Relaxed structures from a DFT study of the reaction SiHMe3 → SiMe3* + H* (dissociative adsorption) on bare Mo(110)

They can include metastable forms and reference structures, such as a clean host or a free molecule. Learned potentials proposed many of the starting structures, and made any amorphous part.

A slab (C3H10Mo64Si), relaxed in r2SCAN+rVV10 with the first 32 atoms held:
78
Lattice="10.8912 0 0 -3.6304 10.2683 0 0 0 27.5" pbc="T T F"
Mo 0.908 1.284 6
Mo 3.63 1.284 6
Mo 6.353 1.284 6
Mo 9.076 1.284 6
Mo 0 3.851 6
Mo 2.723 3.851 6
Mo 5.446 3.851 6
Mo 8.168 3.851 6
Mo -0.908 6.418 6
Mo 1.815 6.418 6
Mo 4.538 6.418 6
Mo 7.261 6.418 6
Mo -1.815 8.985 6
Mo 0.908 8.985 6
Mo 3.63 8.985 6
Mo 6.353 8.985 6
Mo 0 0 8.223
Mo 2.723 0 8.223
Mo 5.446 0 8.223
Mo 8.168 0 8.223
Mo -0.908 2.567 8.223
Mo 1.815 2.567 8.223
Mo 4.538 2.567 8.223
Mo 7.261 2.567 8.223
Mo -1.815 5.134 8.223
Mo 0.908 5.134 8.223
Mo 3.63 5.134 8.223
Mo 6.353 5.134 8.223
Mo -2.723 7.701 8.223
Mo 0 7.701 8.223
Mo 2.723 7.701 8.223
Mo 5.446 7.701 8.223
Mo 6.356 1.283 10.446
Mo 9.08 1.28 10.448
Mo 8.167 3.85 10.443
Mo -0.913 6.421 10.442
Mo 0.905 8.986 10.443
Mo 0.91 1.283 10.453
Mo 3.617 1.285 10.457
Mo 0.008 3.844 10.456
Mo 2.729 3.845 10.462
Mo 5.443 3.862 10.454
Mo 1.82 6.411 10.46
Mo 4.536 6.419 10.459
Mo 7.261 6.424 10.45
Mo -1.813 8.981 10.456
Mo 3.63 8.986 10.455
Mo 6.355 8.982 10.462
Mo 5.45 0.002 12.583
Mo 8.169 -0.001 12.588
Mo 4.524 2.575 12.635
Mo 7.275 2.55 12.587
Mo 9.957 2.568 12.558
Mo -1.814 5.13 12.58
Mo 6.361 5.142 12.591
Mo 0.871 5.159 12.551
Mo -0.007 7.71 12.592
Mo 2.71 7.727 12.568
Mo 5.449 7.698 12.588
Mo 8.167 7.694 12.588
Mo -0.889 10.26 12.577
Mo 7.258 10.258 12.581
Mo 1.818 2.552 12.71
Mo 3.603 5.165 12.698
H 6.011 3.465 13.678
H 0.783 2.453 14.555
H 3.422 6.068 14.63
Si 3.332 3.359 14.835
C 1.564 2.774 15.301
C 3.459 5.204 15.345
H 1.064 3.577 15.847
H 1.665 1.895 15.941
H 4.398 5.345 15.885
H 4.354 1.415 16.026
H 2.619 5.418 16.012
C 4.407 2.5 16.135
H 5.452 2.799 16.054
H 4.043 2.77 17.132

A slab (C3H10Mo64Si), relaxed in r2SCAN+rVV10 with the first 32 atoms held:
78
Lattice="10.8912 0 0 -3.6304 10.2683 0 0 0 27.5" pbc="T T F"
Mo 0.908 1.284 6
Mo 3.63 1.284 6
Mo 6.353 1.284 6
Mo 9.076 1.284 6
Mo 0 3.851 6
Mo 2.723 3.851 6
Mo 5.446 3.851 6
Mo 8.168 3.851 6
Mo -0.908 6.418 6
Mo 1.815 6.418 6
Mo 4.538 6.418 6
Mo 7.261 6.418 6
Mo -1.815 8.985 6
Mo 0.908 8.985 6
Mo 3.63 8.985 6
Mo 6.353 8.985 6
Mo 0 0 8.223
Mo 2.723 0 8.223
Mo 5.446 0 8.223
Mo 8.168 0 8.223
Mo -0.908 2.567 8.223
Mo 1.815 2.567 8.223
Mo 4.538 2.567 8.223
Mo 7.261 2.567 8.223
Mo -1.815 5.134 8.223
Mo 0.908 5.134 8.223
Mo 3.63 5.134 8.223
Mo 6.353 5.134 8.223
Mo -2.723 7.701 8.223
Mo 0 7.701 8.223
Mo 2.723 7.701 8.223
Mo 5.446 7.701 8.223
Mo 6.353 1.284 10.448
Mo 8.174 3.853 10.437
Mo -0.912 6.421 10.444
Mo 0.907 8.979 10.438
Mo 0.91 1.284 10.452
Mo 3.621 1.285 10.457
Mo 9.077 1.284 10.457
Mo 0.009 3.846 10.461
Mo 2.727 3.848 10.458
Mo 5.44 3.86 10.457
Mo 1.823 6.411 10.461
Mo 4.539 6.416 10.452
Mo 7.265 6.417 10.452
Mo -1.813 8.982 10.452
Mo 3.63 8.984 10.457
Mo 6.357 8.982 10.459
Mo 0.872 5.159 12.548
Mo 4.523 2.577 12.624
Mo 7.266 2.561 12.603
Mo 9.954 2.561 12.564
Mo 6.363 5.13 12.575
Mo 9.065 5.128 12.583
Mo -2.711 7.692 12.594
Mo 0.003 7.712 12.583
Mo 2.719 7.73 12.565
Mo 5.459 7.702 12.585
Mo 4.575 10.241 12.585
Mo -3.627 10.255 12.585
Mo -0.901 10.261 12.575
Mo 1.822 10.264 12.604
Mo 1.819 2.545 12.707
Mo 3.651 5.138 12.707
H 5.841 1.645 13.689
H 0.821 2.427 14.572
H 3.437 6.118 14.572
Si 3.357 3.401 14.832
C 1.607 2.759 15.307
C 3.384 5.265 15.306
H 1.739 1.878 15.938
H 1.095 3.543 15.87
H 4.26 5.432 15.936
H 2.475 5.489 15.871
H 4.458 1.538 16.075
H 5.48 2.98 16.075
C 4.452 2.625 16.164
H 4.07 2.896 17.154

A slab (C3H10Mo64Si), relaxed in r2SCAN+rVV10 with the first 32 atoms held:
78
Lattice="10.8912 0 0 -3.6304 10.2683 0 0 0 27.5" pbc="T T F"
Mo 0.908 1.284 6
Mo 3.63 1.284 6
Mo 6.353 1.284 6
Mo 9.076 1.284 6
Mo 0 3.851 6
Mo 2.723 3.851 6
Mo 5.446 3.851 6
Mo 8.168 3.851 6
Mo -0.908 6.418 6
Mo 1.815 6.418 6
Mo 4.538 6.418 6
Mo 7.261 6.418 6
Mo -1.815 8.985 6
Mo 0.908 8.985 6
Mo 3.63 8.985 6
Mo 6.353 8.985 6
Mo 0 0 8.223
Mo 2.723 0 8.223
Mo 5.446 0 8.223
Mo 8.168 0 8.223
Mo -0.908 2.567 8.223
Mo 1.815 2.567 8.223
Mo 4.538 2.567 8.223
Mo 7.261 2.567 8.223
Mo -1.815 5.134 8.223
Mo 0.908 5.134 8.223
Mo 3.63 5.134 8.223
Mo 6.353 5.134 8.223
Mo -2.723 7.701 8.223
Mo 0 7.701 8.223
Mo 2.723 7.701 8.223
Mo 5.446 7.701 8.223
Mo 0.909 1.283 10.45
Mo 3.62 1.276 10.44
Mo -0.001 3.85 10.448
Mo 1.813 6.419 10.45
Mo 3.633 8.984 10.447
Mo 6.355 8.988 10.447
Mo 6.353 1.287 10.459
Mo 9.066 1.293 10.452
Mo 5.463 3.843 10.46
Mo 2.718 3.851 10.456
Mo 8.155 3.857 10.465
Mo -0.905 6.413 10.457
Mo 4.545 6.411 10.457
Mo 7.261 6.423 10.454
Mo -1.814 8.969 10.454
Mo 0.913 8.985 10.457
Mo 0 0.007 12.576
Mo 2.749 0.007 12.602
Mo -0.883 2.569 12.56
Mo 1.807 2.584 12.6
Mo 4.54 2.553 12.626
Mo -1.787 5.144 12.573
Mo 0.909 5.138 12.594
Mo 3.597 5.147 12.569
Mo -2.707 7.715 12.571
Mo 0.012 7.711 12.602
Mo 2.721 7.697 12.597
Mo 5.434 7.719 12.569
Mo 1.852 10.234 12.581
Mo 4.555 10.24 12.569
Mo 7.247 2.551 12.708
Mo 6.364 5.151 12.68
H 3.062 1.661 13.711
H 8.188 2.015 14.551
H 6.461 6.082 14.615
Si 5.913 3.436 14.8
C 7.495 2.478 15.315
C 6.176 5.26 15.324
H 5.258 5.613 15.797
H 7.193 1.62 15.92
H 4.426 1.763 15.942
H 8.157 3.132 15.885
H 3.658 3.356 15.895
C 4.606 2.835 16.03
H 6.995 5.278 16.049
H 4.982 3.046 17.038

A slab (C3H10Mo64Si), relaxed in r2SCAN+rVV10 with the first 32 atoms held:
78
Lattice="10.8912 0 0 -3.6304 10.2683 0 0 0 27.5" pbc="T T F"
Mo 0.908 1.284 6
Mo 3.63 1.284 6
Mo 6.353 1.284 6
Mo 9.076 1.284 6
Mo 0 3.851 6
Mo 2.723 3.851 6
Mo 5.446 3.851 6
Mo 8.168 3.851 6
Mo -0.908 6.418 6
Mo 1.815 6.418 6
Mo 4.538 6.418 6
Mo 7.261 6.418 6
Mo -1.815 8.985 6
Mo 0.908 8.985 6
Mo 3.63 8.985 6
Mo 6.353 8.985 6
Mo 0 0 8.223
Mo 2.723 0 8.223
Mo 5.446 0 8.223
Mo 8.168 0 8.223
Mo -0.908 2.567 8.223
Mo 1.815 2.567 8.223
Mo 4.538 2.567 8.223
Mo 7.261 2.567 8.223
Mo -1.815 5.134 8.223
Mo 0.908 5.134 8.223
Mo 3.63 5.134 8.223
Mo 6.353 5.134 8.223
Mo -2.723 7.701 8.223
Mo 0 7.701 8.223
Mo 2.723 7.701 8.223
Mo 5.446 7.701 8.223
Mo 6.355 1.283 10.447
Mo 9.08 1.28 10.449
Mo 8.168 3.85 10.443
Mo -0.912 6.422 10.444
Mo 0.904 8.987 10.445
Mo 0.908 1.283 10.453
Mo 3.617 1.286 10.457
Mo 0.008 3.844 10.456
Mo 2.728 3.845 10.461
Mo 5.443 3.862 10.455
Mo 1.821 6.411 10.459
Mo 4.536 6.419 10.458
Mo 7.262 6.424 10.45
Mo -1.812 8.981 10.455
Mo 3.63 8.987 10.455
Mo 6.356 8.983 10.461
Mo 5.447 0.001 12.584
Mo 4.523 2.574 12.639
Mo 7.274 2.551 12.588
Mo 9.955 2.568 12.559
Mo -1.813 5.128 12.582
Mo 6.36 5.141 12.592
Mo 0.87 5.158 12.552
Mo -0.006 7.707 12.591
Mo 2.708 7.726 12.568
Mo 5.447 7.698 12.588
Mo 8.165 7.695 12.588
Mo -0.891 10.262 12.576
Mo 4.539 10.267 12.587
Mo 7.259 10.256 12.58
Mo 1.818 2.55 12.709
Mo 3.605 5.164 12.696
H 6.013 3.464 13.68
H 0.787 2.422 14.553
H 3.453 6.077 14.616
Si 3.32 3.371 14.835
C 1.552 2.781 15.298
C 3.43 5.218 15.34
H 1.034 3.59 15.817
H 4.343 5.353 15.924
H 4.357 1.428 16.016
H 1.659 1.92 15.962
H 5.449 2.817 16.044
H 2.561 5.453 15.959
C 4.405 2.513 16.127
H 4.043 2.779 17.126

A slab (C3H10Mo64Si), relaxed in r2SCAN+rVV10 with the first 32 atoms held:
78
Lattice="10.8912 0 0 -3.6304 10.2683 0 0 0 27.5" pbc="T T F"
Mo 0.908 1.284 6
Mo 3.63 1.284 6
Mo 6.353 1.284 6
Mo 9.076 1.284 6
Mo 0 3.851 6
Mo 2.723 3.851 6
Mo 5.446 3.851 6
Mo 8.168 3.851 6
Mo -0.908 6.418 6
Mo 1.815 6.418 6
Mo 4.538 6.418 6
Mo 7.261 6.418 6
Mo -1.815 8.985 6
Mo 0.908 8.985 6
Mo 3.63 8.985 6
Mo 6.353 8.985 6
Mo 0 0 8.223
Mo 2.723 0 8.223
Mo 5.446 0 8.223
Mo 8.168 0 8.223
Mo -0.908 2.567 8.223
Mo 1.815 2.567 8.223
Mo 4.538 2.567 8.223
Mo 7.261 2.567 8.223
Mo -1.815 5.134 8.223
Mo 0.908 5.134 8.223
Mo 3.63 5.134 8.223
Mo 6.353 5.134 8.223
Mo -2.723 7.701 8.223
Mo 0 7.701 8.223
Mo 2.723 7.701 8.223
Mo 5.446 7.701 8.223
Mo 6.351 1.285 10.448
Mo 8.173 3.853 10.437
Mo -0.912 6.421 10.443
Mo 0.906 8.978 10.437
Mo 0.91 1.284 10.451
Mo 3.62 1.285 10.455
Mo 9.076 1.284 10.457
Mo 0.009 3.846 10.46
Mo 2.726 3.847 10.456
Mo 5.44 3.861 10.455
Mo 1.822 6.411 10.461
Mo 4.538 6.416 10.451
Mo 7.265 6.417 10.453
Mo -1.813 8.983 10.454
Mo 3.63 8.984 10.456
Mo 6.356 8.982 10.458
Mo 0.873 5.159 12.547
Mo 4.523 2.577 12.623
Mo 7.265 2.562 12.603
Mo 9.954 2.563 12.564
Mo 6.364 5.129 12.575
Mo 9.065 5.128 12.583
Mo -2.712 7.693 12.593
Mo 0.004 7.713 12.583
Mo 2.718 7.732 12.564
Mo 5.457 7.702 12.583
Mo 4.575 10.243 12.585
Mo -0.901 10.259 12.576
Mo 1.821 10.266 12.603
Mo 7.264 10.257 12.583
Mo 1.819 2.547 12.706
Mo 3.65 5.138 12.706
H 5.839 1.647 13.69
H 0.823 2.422 14.568
H 3.44 6.116 14.572
Si 3.359 3.399 14.831
C 1.608 2.757 15.303
C 3.379 5.264 15.305
H 1.74 1.877 15.935
H 1.094 3.541 15.864
H 4.251 5.429 15.942
H 2.467 5.489 15.862
H 4.456 1.537 16.078
H 5.478 2.98 16.08
C 4.45 2.624 16.166
H 4.064 2.896 17.155
